Relaxed structures: Fm-3m NdSb(100) on P63mc ZnO(10-10)

5 cells of NdSb(100) on 6 of ZnO(10-10), with [001] along [1-210]; the film is strained by +1.2% and −2.3% in the plane and +0.4% along its normal. The learned potential PET-MAD placed the film on the substrate, for up to three pairs of terminations. DFT then relaxed up to 6 Å on each side of the interface, with the rest of the substrate held and the rest of the film rigid, and the same atoms of each slab alone.

The interface (20 Nd, 96 O, 20 Sb and 96 Zn atoms), relaxed in r2SCAN+rVV10:
232
Lattice="-6.4641 0 0 -3.232 -15.6056 0 0 0 46.08" pbc="T T F"
O -8.083 -12.389 6.59
O -4.851 -12.389 6.59
O -4.851 -7.187 6.59
O -1.619 -7.187 6.59
O -4.851 -1.985 6.59
O -1.619 -1.985 6.59
Zn -8.087 -10.578 6.914
Zn -4.855 -10.578 6.914
Zn -4.855 -5.376 6.914
Zn -1.623 -5.376 6.914
Zn -4.855 -0.174 6.914
Zn -1.623 -0.174 6.914
Zn -6.467 -12.998 7.392
Zn -3.235 -12.998 7.392
Zn -6.467 -7.796 7.392
Zn -3.235 -7.796 7.392
Zn -6.467 -2.594 7.392
Zn -3.235 -2.594 7.392
O -6.471 -14.962 7.519
O -3.239 -14.962 7.519
O -6.471 -9.76 7.519
O -3.239 -9.76 7.519
O -6.471 -4.558 7.519
O -3.239 -4.558 7.519
O -6.465 -12.371 9.348
O -3.233 -12.371 9.348
O -6.465 -7.169 9.348
O -3.233 -7.169 9.348
O -6.465 -1.967 9.348
O -3.233 -1.967 9.348
Zn -6.465 -10.412 9.421
Zn -3.233 -10.412 9.421
Zn -6.466 -5.21 9.421
Zn -3.233 -5.21 9.421
Zn -3.233 -0.008 9.421
Zn -0.001 -0.008 9.421
O -8.081 -14.961 10.298
O -4.849 -14.961 10.298
Zn -8.081 -12.981 10.266
Zn -4.849 -12.981 10.266
O -8.081 -9.759 10.298
O -4.849 -9.759 10.298
Zn -4.849 -7.779 10.266
Zn -1.617 -7.779 10.266
O -4.849 -4.558 10.298
O -1.617 -4.558 10.298
Zn -4.849 -2.577 10.266
Zn -1.617 -2.577 10.266
Zn -8.08 -15.604 12.152
Zn -4.848 -15.604 12.152
O -8.08 -12.377 12.152
O -4.848 -12.377 12.152
Zn -8.08 -10.402 12.152
Zn -4.848 -10.402 12.152
O -4.848 -7.175 12.152
O -1.616 -7.175 12.152
Zn -4.848 -5.2 12.152
Zn -1.616 -5.2 12.152
O -4.848 -1.974 12.152
O -1.616 -1.974 12.152
O -6.464 -14.978 13.085
O -3.232 -14.978 13.085
Zn -6.464 -13.003 13.085
Zn -3.232 -13.003 13.085
O -6.464 -9.776 13.085
O -3.232 -9.776 13.085
Zn -6.464 -7.801 13.085
Zn -3.232 -7.801 13.085
O -6.464 -4.574 13.085
O -3.232 -4.574 13.085
Zn -6.464 -2.599 13.085
Zn -3.232 -2.599 13.085
Zn -6.464 -15.604 14.951
Zn -3.232 -15.604 14.951
O -6.464 -12.377 14.951
O -3.232 -12.377 14.951
Zn -6.464 -10.402 14.951
Zn -3.232 -10.402 14.951
O -6.464 -7.175 14.951
O -3.232 -7.175 14.951
Zn -6.464 -5.2 14.951
Zn -3.232 -5.2 14.951
O -6.464 -1.974 14.951
O -3.232 -1.974 14.951
O -8.08 -14.978 15.884
O -4.848 -14.978 15.884
Zn -8.08 -13.003 15.884
Zn -4.848 -13.003 15.884
O -8.08 -9.776 15.884
O -4.848 -9.776 15.884
Zn -4.848 -7.801 15.884
Zn -1.616 -7.801 15.884
O -4.848 -4.574 15.884
O -1.616 -4.574 15.884
Zn -4.848 -2.599 15.884
Zn -1.616 -2.599 15.884
Zn -8.08 -15.604 17.75
Zn -4.848 -15.604 17.75
O -8.08 -12.377 17.75
O -4.848 -12.377 17.75
Zn -8.08 -10.402 17.75
Zn -4.848 -10.402 17.75
O -4.848 -7.175 17.75
O -1.616 -7.175 17.75
Zn -4.848 -5.2 17.75
Zn -1.616 -5.2 17.75
O -4.848 -1.974 17.75
O -1.616 -1.974 17.75
O -6.464 -14.978 18.683
O -3.232 -14.978 18.683
Zn -6.464 -13.003 18.683
Zn -3.232 -13.003 18.683
O -6.464 -9.776 18.683
O -3.232 -9.776 18.683
Zn -6.464 -7.801 18.683
Zn -3.232 -7.801 18.683
O -6.464 -4.574 18.683
O -3.232 -4.574 18.683
Zn -6.464 -2.599 18.683
Zn -3.232 -2.599 18.683
Zn -6.464 -15.604 20.549
Zn -3.232 -15.604 20.549
O -6.464 -12.377 20.549
O -3.232 -12.377 20.549
Zn -6.464 -10.402 20.549
Zn -3.232 -10.402 20.549
O -6.464 -7.175 20.549
O -3.232 -7.175 20.549
Zn -6.464 -5.2 20.549
Zn -3.232 -5.2 20.549
O -6.464 -1.974 20.549
O -3.232 -1.974 20.549
O -8.08 -14.978 21.482
O -4.848 -14.978 21.482
Zn -8.08 -13.003 21.482
Zn -4.848 -13.003 21.482
O -8.08 -9.776 21.482
O -4.848 -9.776 21.482
Zn -4.848 -7.801 21.482
Zn -1.616 -7.801 21.482
O -4.848 -4.574 21.482
O -1.616 -4.574 21.482
Zn -4.848 -2.599 21.482
Zn -1.616 -2.599 21.482
O -8.081 -12.351 23.304
Zn -8.082 -10.38 23.321
O -4.85 -1.993 23.321
Zn -4.85 -0.026 23.318
Zn -4.853 -15.603 23.36
O -4.852 -12.374 23.372
Zn -4.852 -10.373 23.387
O -4.852 -7.173 23.352
O -1.619 -7.155 23.353
Zn -4.852 -5.209 23.373
Zn -1.621 -5.19 23.365
O -1.621 -1.993 23.379
O -6.497 -14.997 24.247
O -3.206 -14.997 24.242
Zn -6.513 -13.035 24.201
Zn -3.188 -13.035 24.194
Zn -6.431 -2.64 24.23
Zn -3.272 -2.641 24.234
O -6.502 -9.751 24.256
O -3.2 -9.751 24.251
Zn -6.472 -7.785 24.29
Zn -3.231 -7.785 24.288
O -6.47 -4.601 24.357
O -3.235 -4.602 24.359
O -6.614 -12.375 26.088
O -3.086 -12.375 26.078
Zn -6.614 -10.385 26.139
Zn -3.093 -10.387 26.131
O -6.323 -1.969 26.105
O -3.384 -1.97 26.11
Zn -9.664 -15.58 26.151
Zn -6.507 -15.581 26.161
O -6.431 -7.187 26.185
O -3.278 -7.189 26.182
Zn -6.521 -5.19 26.271
Zn -3.194 -5.193 26.274
Zn -4.848 -12.953 26.439
Zn -1.62 -2.436 26.569
O -4.852 -14.807 26.714
O -4.852 -10.044 26.717
Zn -4.853 -8.152 26.973
Zn -1.622 -7.614 27.128
O -8.088 -15.071 27.192
Zn -8.086 -13.082 27.181
O -8.089 -9.616 27.21
O -4.859 -4.841 27.234
O -1.626 -4.261 27.154
Zn -4.855 -2.804 27.178
Nd -4.885 -6.064 29.392
Nd -8.116 -15.574 29.485
Nd -8.118 -9.451 29.56
Sb -4.886 -9.248 29.606
Sb -1.653 -6.374 29.581
Nd -1.654 -3.255 29.577
Sb -1.653 -0.098 29.574
Sb -8.125 -12.498 29.725
Nd -4.892 -12.497 29.78
Sb -4.887 -2.994 29.79
Sb -4.89 -12.498 32.825
Nd -4.889 -9.332 32.822
Nd -1.657 -6.29 32.795
Sb -4.889 -6.234 32.761
Sb -1.656 -3.174 32.801
Nd -1.658 -0.054 32.814
Sb -4.889 -0.011 32.849
Nd -8.122 -12.518 32.866
Sb -8.121 -9.401 32.853
Nd -4.889 -3.13 32.871
Sb -8.123 -12.505 35.999
Nd -4.888 -12.507 36.019
Nd -8.12 -9.386 36.019
Sb -4.891 -9.384 35.999
Nd -4.888 -6.265 36.019
Sb -1.659 -6.263 35.999
Sb -4.891 -3.142 35.999
Nd -1.656 -3.144 36.019
Nd -4.888 -0.023 36.019
Sb -1.659 -0.02 35.999
Nd -8.12 -12.498 39.177
Nd -4.888 -9.377 39.177
Nd -1.656 -6.256 39.177
Nd -4.888 -3.135 39.177
Nd -1.656 -0.014 39.177
Sb -4.889 -12.498 39.345
Sb -8.121 -9.377 39.345
Sb -4.889 -6.255 39.345
Sb -1.657 -3.134 39.345
Sb -4.889 -0.013 39.345

The strained slab of Fm-3m NdSb(100) alone (20 Nd and 20 Sb atoms), relaxed in r2SCAN+rVV10:
40
Lattice="-6.4641 0 0 -3.232 -15.6056 0 0 0 23.04" pbc="T T F"
Sb -8.143 -12.509 6.705
Sb -4.911 -9.388 6.705
Sb -1.679 -6.267 6.705
Sb -4.911 -3.146 6.705
Sb -1.679 -0.025 6.705
Nd -4.911 -12.509 6.892
Nd -8.143 -9.388 6.892
Nd -4.911 -6.267 6.892
Nd -1.678 -3.146 6.892
Nd -4.91 -0.025 6.892
Nd -8.143 -12.514 9.949
Nd -4.911 -9.393 9.949
Nd -1.679 -6.272 9.949
Nd -4.911 -3.151 9.949
Nd -1.679 -0.03 9.949
Sb -4.911 -12.514 9.998
Sb -8.143 -9.393 9.998
Sb -4.911 -6.272 9.998
Sb -1.679 -3.151 9.998
Sb -4.911 -0.03 9.998
Sb -8.145 -12.519 13.151
Nd -4.91 -12.521 13.171
Nd -8.142 -9.4 13.171
Sb -4.913 -9.398 13.151
Nd -4.91 -6.279 13.171
Sb -1.681 -6.277 13.151
Sb -4.913 -3.156 13.151
Nd -1.678 -3.158 13.171
Nd -4.91 -0.037 13.171
Sb -1.681 -0.035 13.151
Nd -8.142 -12.513 16.329
Nd -4.91 -9.392 16.329
Nd -1.678 -6.27 16.329
Nd -4.91 -3.149 16.329
Nd -1.678 -0.028 16.329
Sb -4.911 -12.512 16.497
Sb -8.143 -9.391 16.497
Sb -4.911 -6.27 16.497
Sb -1.679 -3.148 16.497
Sb -4.911 -0.027 16.497
